Relaxed structures: Ru(0001) on La2O3(0001) (A-type sesquioxide structure)

The metal film is strained to fit the substrate, and the learned potential PET-MAD placed it. DFT then relaxed the substrate's upper half and the film's two nearest planes, with the rest of the film rigid.

The substrate's slab alone (16 La and 24 O atoms), relaxed in r2SCAN+rVV10:
40
Lattice="7.8573 0 0 -3.9287 6.8046 0 0 0 30.1328" pbc="T T F"
O 0.005 2.272 5.5
O 3.934 2.272 5.5
O -1.959 5.675 5.5
O 1.97 5.675 5.5
La 1.982 1.147 6.103
La 5.91 1.147 6.103
La 0.017 4.549 6.103
La 3.946 4.549 6.103
O 1.945 3.388 7.606
O 5.874 3.388 7.606
O -0.019 6.79 7.606
O 3.91 6.79 7.606
La 0.004 2.271 9.084
La 3.933 2.271 9.084
La -1.96 5.673 9.084
La 1.968 5.673 9.084
O 1.964 1.134 9.743
O 5.893 1.134 9.743
O 0 4.536 9.743
O 3.929 4.536 9.743
O 0 2.268 11.527
O 3.929 2.268 11.527
O -1.964 5.671 11.527
O 1.964 5.671 11.527
La 1.965 1.132 12.183
La 5.894 1.132 12.183
La 0.001 4.534 12.183
La 3.929 4.534 12.183
O 3.924 0.007 13.665
O 7.852 0.007 13.665
O 1.959 3.409 13.665
O 5.888 3.409 13.665
La -0.002 2.256 15.169
La 3.927 2.256 15.169
La -1.966 5.658 15.169
La 1.963 5.658 15.169
O 1.961 1.128 15.773
O 5.89 1.128 15.773
O -0.003 4.53 15.773
O 3.925 4.53 15.773

The strained film alone (36 Ru atoms), relaxed in r2SCAN+rVV10:
36
Lattice="7.8573 0 0 -3.9287 6.8046 0 0 0 30.1328" pbc="T T F"
Ru -0.715 1.937 17.969
Ru 1.904 1.937 17.969
Ru 4.523 1.937 17.969
Ru -2.024 4.205 17.969
Ru 0.595 4.205 17.969
Ru 3.214 4.205 17.969
Ru -3.334 6.474 17.969
Ru -0.715 6.474 17.969
Ru 1.904 6.474 17.969
Ru 0.593 1.182 20.067
Ru 3.212 1.182 20.067
Ru 5.831 1.182 20.067
Ru -0.716 3.45 20.067
Ru 1.903 3.45 20.067
Ru 4.522 3.45 20.067
Ru -2.026 5.718 20.067
Ru 0.593 5.718 20.067
Ru 3.212 5.718 20.067
Ru -0.718 1.94 22.228
Ru 1.901 1.94 22.228
Ru 4.52 1.94 22.228
Ru -2.028 4.208 22.228
Ru 0.591 4.208 22.228
Ru 3.21 4.208 22.228
Ru -3.338 6.476 22.228
Ru -0.719 6.476 22.228
Ru 1.901 6.476 22.228
Ru 0.591 1.184 24.356
Ru 3.21 1.184 24.356
Ru 5.829 1.184 24.356
Ru -0.719 3.452 24.356
Ru 1.901 3.452 24.356
Ru 4.52 3.452 24.356
Ru -2.028 5.72 24.356
Ru 0.591 5.72 24.356
Ru 3.21 5.72 24.356
